Relaxed structures: P-1 HfZrO4(001) [baddeleyite (001)] on P42/mnm RuIn3(100)

2 cells of HfZrO4(001) on 1 of RuIn3(100), with [1-10] along [010]; the film is strained by −0.1% and −3.9% in the plane and +2.0% along its normal. The learned potential PET-MAD placed the film on the substrate, for up to three pairs of terminations. DFT then relaxed up to 6 Å on each side of the interface, with the rest of the substrate held and the rest of the film rigid, and the same atoms of each slab alone.

The interface (16 Hf, 42 In, 64 O, 14 Ru and 16 Zr atoms), relaxed in r2SCAN+rVV10:
152
Lattice="7.0078 0 0 0 7.279 0 0 0 60.48" pbc="T T F"
In 6.764 3.637 7.166
In 2.44 1.848 8.318
In 2.437 5.421 8.319
Ru 4.455 3.637 8.441
In 5.971 1.656 9.44
In 5.97 5.622 9.435
Ru 1.137 7.277 9.724
In 3.499 3.637 10.773
In 3.541 7.277 10.75
Ru 5.916 0.001 11.847
In 1.053 1.759 11.808
In 1.056 5.516 11.807
In 4.592 1.917 13.149
Ru 2.413 3.639 13.147
In 4.592 5.362 13.149
In 0 0 14.238
In 0 3.639 14.238
In 2.416 1.917 15.326
Ru 4.595 3.639 15.329
In 2.416 5.362 15.326
Ru 1.091 0 16.65
In 5.92 1.722 16.653
In 5.92 5.557 16.653
In 3.504 0 17.742
In 3.504 3.639 17.742
Ru 5.917 0 18.833
In 1.088 1.722 18.83
In 1.088 5.557 18.83
In 4.592 1.917 20.157
Ru 2.413 3.639 20.154
In 4.592 5.362 20.157
In 0 0 21.245
In 0 3.639 21.245
In 2.416 1.917 22.334
Ru 4.595 3.639 22.337
In 2.416 5.362 22.334
Ru 1.091 0 23.658
In 5.92 1.722 23.661
In 5.92 5.557 23.661
In 3.504 0 24.749
In 3.504 3.639 24.749
Ru 5.917 0 25.84
In 1.088 1.722 25.838
In 1.088 5.557 25.838
In 4.811 5.16 27.083
In 4.487 1.842 27.221
Ru 2.432 3.655 27.15
In 6.838 0.042 28.294
In 0.071 3.551 28.291
In 2.58 6.175 28.478
Ru 4.591 3.618 29.425
In 2.466 1.926 29.526
In 6.028 1.764 30.736
In 6.119 5.353 30.69
Ru 1.04 7.145 30.68
In 2.623 4.809 30.849
O 2.388 0.072 32.486
O 6.282 3.752 32.478
O 5.487 0.99 32.935
O 2.481 3.975 32.884
Zr 0.478 0.185 33.286
Zr 4.454 3.551 33.345
Hf 3.892 0.144 33.804
Hf 0.731 3.881 33.811
O 4.447 5.481 34.02
O 0.876 1.928 34.18
O 0.244 5.783 34.583
O 3.702 2.126 34.702
O 5.8 3.572 35.077
O 2.27 7.256 35.149
O 5.137 0.16 35.613
O 1.626 3.855 35.707
Hf 1.984 1.839 36.036
Hf 5.506 5.456 35.974
Zr 5.251 2.037 36.42
Zr 1.762 5.732 36.45
O 0.184 1.679 36.837
O 3.714 5.33 36.809
O 3.407 2.409 37.435
O 6.901 6.055 37.4
O 2.08 0.26 37.728
O 5.59 3.893 37.703
O 5.302 1.009 38.34
O 1.798 4.649 38.34
Zr 0.237 0.6 38.705
Zr 3.741 4.239 38.705
Hf 3.492 0.833 39.139
Hf 6.996 4.473 39.139
O 0.399 2.491 39.461
O 3.903 6.131 39.461
O 3.189 2.723 40.104
O 6.693 6.362 40.104
O 1.715 0.547 40.377
O 5.219 4.187 40.377
O 4.508 0.781 41.017
O 1.004 4.42 41.017
Hf 1.413 2.437 41.342
Hf 4.918 6.077 41.342
Zr 4.667 2.673 41.778
Zr 1.163 6.313 41.778
O 6.609 2.261 42.138
O 3.105 5.901 42.138
O 2.818 3.017 42.787
O 6.322 6.657 42.787
O 1.501 0.875 43.024
O 5.005 4.515 43.024
O 4.719 1.63 43.669
O 1.215 5.27 43.669
Zr 6.662 1.221 44.034
Zr 3.158 4.86 44.034
Hf 2.909 1.454 44.468
Hf 6.413 5.094 44.468
O 6.824 3.112 44.79
O 3.32 6.752 44.79
O 2.606 3.344 45.433
O 6.11 6.984 45.433
O 1.132 1.169 45.706
O 4.636 4.808 45.706
O 3.925 1.402 46.346
O 0.421 5.042 46.346
Hf 0.831 3.058 46.671
Hf 4.335 6.698 46.671
Zr 4.084 3.294 47.107
Zr 0.58 6.934 47.107
O 6.026 2.882 47.467
O 2.522 6.522 47.467
O 2.241 3.611 48.091
O 5.745 7.25 48.091
O 0.896 1.466 48.422
O 4.4 5.106 48.422
O 4.119 2.135 48.929
O 0.615 5.775 48.929
Zr 6.055 1.841 49.405
Zr 2.551 5.48 49.405
Hf 2.343 2.043 49.791
Hf 5.847 5.682 49.791
O 2.628 0.046 50.25
O 6.132 3.685 50.25
O 5.622 0.26 50.683
O 2.119 3.899 50.683
O 0.599 1.821 51.227
O 4.103 5.46 51.227
O 3.626 2.001 51.572
O 0.122 5.64 51.572
Hf 3.804 0.08 52.118
Hf 0.3 3.72 52.118
Zr 0.17 0.15 52.381
Zr 3.673 3.79 52.381
O 5.569 3.596 53.072
O 2.065 7.236 53.072
O 5.434 0.139 53.315
O 1.93 3.778 53.315

The strained slab of P-1 HfZrO4(001) [baddeleyite (001)] alone (16 Hf, 64 O and 16 Zr atoms), relaxed in r2SCAN+rVV10:
96
Lattice="7.0078 0 0 0 7.279 0 0 0 34.56" pbc="T T F"
O 2.404 0.162 6.875
O 5.904 3.8 6.875
O 5.763 0.351 7.126
O 2.256 3.992 7.126
Zr 0.658 0.147 7.801
Zr 4.158 3.788 7.801
Hf 4.027 0.215 8.07
Hf 0.519 3.854 8.07
O 0.699 1.935 8.613
O 4.203 5.575 8.614
O 3.727 2.114 8.957
O 0.223 5.753 8.957
O 2.206 0.037 9.501
O 5.71 3.676 9.502
O 5.199 0.25 9.945
O 1.696 3.889 9.944
Hf 1.991 1.893 10.393
Hf 5.495 5.533 10.394
Zr 5.291 2.096 10.786
Zr 1.787 5.735 10.785
O 0.218 1.799 11.255
O 3.722 5.438 11.255
O 3.438 2.473 11.761
O 6.942 6.112 11.761
O 2.097 0.324 12.095
O 5.601 3.964 12.096
O 5.318 1.05 12.717
O 1.814 4.689 12.717
Zr 0.253 0.64 13.081
Zr 3.757 4.279 13.081
Hf 3.508 0.874 13.515
Hf 0.004 4.513 13.515
O 0.415 2.532 13.838
O 3.919 6.171 13.838
O 3.205 2.763 14.481
O 6.709 6.403 14.481
O 1.731 0.588 14.754
O 5.235 4.227 14.754
O 4.524 0.821 15.394
O 1.02 4.461 15.394
Hf 1.429 2.478 15.719
Hf 4.934 6.117 15.719
Zr 4.683 2.713 16.154
Zr 1.179 6.353 16.154
O 6.625 2.301 16.514
O 3.121 5.941 16.514
O 2.834 3.058 17.163
O 6.338 6.697 17.163
O 1.517 0.915 17.401
O 5.021 4.555 17.401
O 4.735 1.671 18.046
O 1.231 5.31 18.046
Zr 6.678 1.261 18.41
Zr 3.174 4.901 18.41
Hf 2.925 1.495 18.844
Hf 6.429 5.134 18.844
O 6.84 3.153 19.167
O 3.336 6.792 19.167
O 2.622 3.384 19.81
O 6.126 7.024 19.81
O 1.148 1.209 20.083
O 4.652 4.848 20.083
O 3.941 1.442 20.723
O 0.437 5.082 20.723
Hf 0.847 3.099 21.048
Hf 4.351 6.738 21.048
Zr 4.1 3.335 21.483
Zr 0.596 6.974 21.483
O 6.042 2.923 21.843
O 2.538 6.562 21.843
O 5.761 0.012 22.468
O 2.257 3.651 22.468
O 0.912 1.507 22.799
O 4.416 5.146 22.799
O 4.135 2.175 23.305
O 0.631 5.815 23.305
Zr 6.071 1.881 23.782
Zr 2.567 5.52 23.782
Hf 2.359 2.083 24.168
Hf 5.863 5.723 24.168
O 2.644 0.086 24.626
O 6.148 3.725 24.626
O 5.638 0.3 25.06
O 2.135 3.94 25.06
O 0.615 1.861 25.603
O 4.119 5.501 25.603
O 3.642 2.041 25.948
O 0.138 5.68 25.948
Hf 3.82 0.12 26.494
Hf 0.316 3.76 26.494
Zr 0.185 0.191 26.757
Zr 3.689 3.83 26.757
O 5.585 3.637 27.448
O 2.081 7.276 27.448
O 5.45 0.179 27.691
O 1.946 3.819 27.691

The interface (16 Hf, 42 In, 64 O, 14 Ru and 16 Zr atoms), relaxed in r2SCAN+rVV10:
152
Lattice="7.0078 0 0 0 7.279 0 0 0 60.48" pbc="T T F"
In 6.764 3.637 7.05
In 2.44 1.848 8.201
In 2.437 5.421 8.202
Ru 4.455 3.637 8.325
In 5.971 1.656 9.324
In 5.97 5.622 9.319
Ru 1.137 7.277 9.608
In 3.541 7.277 10.634
In 3.499 3.637 10.657
Ru 5.916 0.001 11.73
In 1.053 1.759 11.692
In 1.056 5.516 11.691
In 4.592 1.917 13.033
Ru 2.413 3.639 13.03
In 4.592 5.362 13.033
In 0 0 14.121
In 0 3.639 14.121
In 2.416 1.917 15.21
Ru 4.595 3.639 15.212
In 2.416 5.362 15.21
Ru 1.091 0 16.534
In 5.92 1.722 16.537
In 5.92 5.557 16.537
In 3.504 0 17.625
In 3.504 3.639 17.625
Ru 5.917 0 18.716
In 1.088 1.722 18.713
In 1.088 5.557 18.713
In 4.592 1.917 20.041
Ru 2.413 3.639 20.038
In 4.592 5.362 20.041
In 0 0 21.129
In 0 3.639 21.129
In 2.416 1.917 22.217
Ru 4.595 3.639 22.22
In 2.416 5.362 22.217
Ru 1.091 0 23.542
In 5.92 1.722 23.545
In 5.92 5.557 23.545
In 3.504 0 24.633
In 3.504 3.639 24.633
Ru 5.917 0 25.724
In 1.088 1.722 25.721
In 1.088 5.557 25.721
In 4.564 1.907 27.014
In 4.56 5.376 27.017
Ru 2.417 3.649 27.053
In 7.005 3.62 28.046
In 6.958 7.257 28.147
In 2.374 1.838 29.224
Ru 4.589 3.64 29.152
In 2.38 5.484 29.262
In 5.747 1.647 30.506
Ru 0.851 0.052 30.622
In 6.16 5.297 30.613
In 3.363 3.665 31.434
O 1.511 0.823 32.566
O 5.096 4.794 32.673
O 4.826 1.283 32.788
O 1.19 4.534 32.994
Hf 5.004 6.685 33.434
Hf 1.582 2.607 33.557
Zr 1.325 6.398 33.698
Zr 4.856 3.07 33.927
O 6.773 2.62 34.319
O 3.28 6.309 34.256
O 6.497 6.896 34.711
O 2.986 3.238 34.91
O 1.636 1.108 35.212
O 5.104 4.718 35.316
O 4.838 1.673 35.647
O 1.328 5.42 35.687
Zr 6.813 1.422 36.138
Zr 3.276 5.097 36.187
Hf 3.077 1.649 36.595
Hf 6.584 5.255 36.605
O 6.901 3.277 36.974
O 3.398 6.944 36.972
O 6.262 7.163 37.509
O 2.757 3.546 37.552
O 1.288 1.366 37.86
O 4.783 5.018 37.888
O 4.097 1.593 38.489
O 0.593 5.232 38.489
Hf 1.003 3.249 38.814
Hf 4.507 6.888 38.814
Zr 4.257 3.485 39.25
Zr 0.753 7.124 39.25
O 6.199 3.073 39.61
O 2.695 6.712 39.61
O 5.911 0.189 40.259
O 2.407 3.829 40.259
O 1.09 1.687 40.496
O 4.594 5.326 40.496
O 4.309 2.442 41.141
O 0.805 6.081 41.141
Zr 6.252 2.032 41.505
Zr 2.748 5.672 41.505
Hf 2.498 2.266 41.94
Hf 6.002 5.906 41.94
O 2.909 0.284 42.262
O 6.413 3.924 42.262
O 5.699 0.516 42.905
O 2.196 4.156 42.905
O 0.721 1.98 43.178
O 4.225 5.62 43.178
O 3.514 2.214 43.818
O 0.01 5.853 43.818
Hf 3.924 0.23 44.143
Hf 0.42 3.87 44.143
Zr 0.17 0.466 44.579
Zr 3.674 4.106 44.579
O 2.112 0.054 44.938
O 5.616 3.694 44.938
O 5.328 0.811 45.588
O 1.824 4.45 45.588
O 0.507 2.308 45.825
O 4.011 5.947 45.825
O 3.726 3.063 46.47
O 0.222 6.702 46.47
Zr 5.669 2.654 46.834
Zr 2.165 6.293 46.834
Hf 1.915 2.887 47.269
Hf 5.419 6.527 47.269
O 2.326 0.906 47.591
O 5.83 4.545 47.591
O 5.151 1.126 48.205
O 1.647 4.766 48.205
O 0.165 2.615 48.577
O 3.669 6.254 48.577
O 3.051 2.84 49.079
O 6.555 6.48 49.079
Hf 3.338 0.867 49.502
Hf 6.842 4.506 49.502
Zr 6.639 1.046 49.904
Zr 3.135 4.686 49.904
O 1.582 0.749 50.414
O 5.086 4.388 50.414
O 4.825 1.308 50.833
O 1.321 4.948 50.833
O 6.895 2.861 51.373
O 3.391 6.5 51.373
O 3.159 3.36 51.695
O 6.663 7 51.695
Zr 5.043 3.188 52.328
Zr 1.539 6.828 52.328
Hf 1.446 3.318 52.566
Hf 4.95 6.958 52.566
O 1.631 1.378 53.199
O 5.134 5.017 53.199
O 4.971 1.478 53.448
O 1.467 5.118 53.448

The strained slab of P-1 HfZrO4(001) [baddeleyite (001)] alone (16 Hf, 64 O and 16 Zr atoms), relaxed in r2SCAN+rVV10:
96
Lattice="7.0078 0 0 0 7.279 0 0 0 34.56" pbc="T T F"
O 1.369 0.752 6.889
O 4.472 1.716 7.032
O 1.413 4.462 7.02
O 5.208 5.389 7.01
Hf 1.569 2.562 7.759
Zr 4.959 3.563 7.868
Zr 1.282 6.267 7.879
Hf 4.847 7.222 7.902
O 6.726 2.74 8.47
O 3.183 6.418 8.572
O 3.128 3.341 8.928
O 6.57 6.95 8.958
O 1.6 1.332 9.496
O 5.098 4.746 9.595
O 4.782 1.349 9.73
O 1.279 5.274 9.83
Zr 6.758 1.461 10.353
Zr 3.244 5.089 10.388
Hf 3.104 1.627 10.807
Hf 6.573 5.285 10.841
O 6.795 3.282 11.224
O 3.284 6.922 11.243
O 2.745 3.526 11.725
O 6.25 7.182 11.739
O 1.268 1.381 12.091
O 4.757 5.034 12.12
O 4.092 1.599 12.709
O 0.588 5.239 12.709
Hf 0.997 3.255 13.034
Hf 4.501 6.895 13.034
Zr 4.251 3.491 13.469
Zr 0.747 7.131 13.469
O 6.193 3.079 13.829
O 2.689 6.719 13.829
O 5.905 0.196 14.478
O 2.402 3.835 14.478
O 1.085 1.693 14.716
O 4.588 5.333 14.716
O 4.303 2.448 15.361
O 0.799 6.088 15.361
Zr 6.246 2.039 15.725
Zr 2.742 5.678 15.725
Hf 2.493 2.272 16.159
Hf 5.997 5.912 16.159
O 2.903 0.291 16.482
O 6.407 3.93 16.482
O 5.694 0.522 17.125
O 2.19 4.162 17.125
O 0.716 1.986 17.398
O 4.22 5.626 17.398
O 3.509 2.22 18.038
O 0.005 5.86 18.038
Hf 3.918 0.237 18.363
Hf 0.414 3.876 18.363
Zr 0.164 0.473 18.798
Zr 3.668 4.112 18.798
O 2.106 0.061 19.158
O 5.61 3.7 19.158
O 5.323 0.817 19.807
O 1.819 4.457 19.807
O 0.502 2.314 20.045
O 4.006 5.954 20.045
O 3.72 3.069 20.69
O 0.216 6.709 20.69
Zr 5.663 2.66 21.054
Zr 2.159 6.299 21.054
Hf 1.91 2.894 21.488
Hf 5.414 6.533 21.488
O 2.321 0.912 21.811
O 5.824 4.551 21.811
O 5.145 1.133 22.425
O 1.641 4.772 22.425
O 0.159 2.621 22.797
O 3.663 6.261 22.797
O 3.045 2.847 23.299
O 6.549 6.486 23.299
Hf 3.332 0.873 23.722
Hf 6.836 4.512 23.722
Zr 6.634 1.053 24.124
Zr 3.13 4.692 24.124
O 1.576 0.755 24.634
O 5.08 4.394 24.634
O 4.82 1.315 25.052
O 1.316 4.954 25.052
O 6.889 2.867 25.593
O 3.385 6.507 25.593
O 3.153 3.366 25.915
O 6.657 7.006 25.915
Zr 5.037 3.194 26.548
Zr 1.533 6.834 26.548
Hf 1.44 3.324 26.785
Hf 4.944 6.964 26.785
O 1.625 1.384 27.419
O 5.129 5.024 27.419
O 4.966 1.484 27.668
O 1.462 5.124 27.668
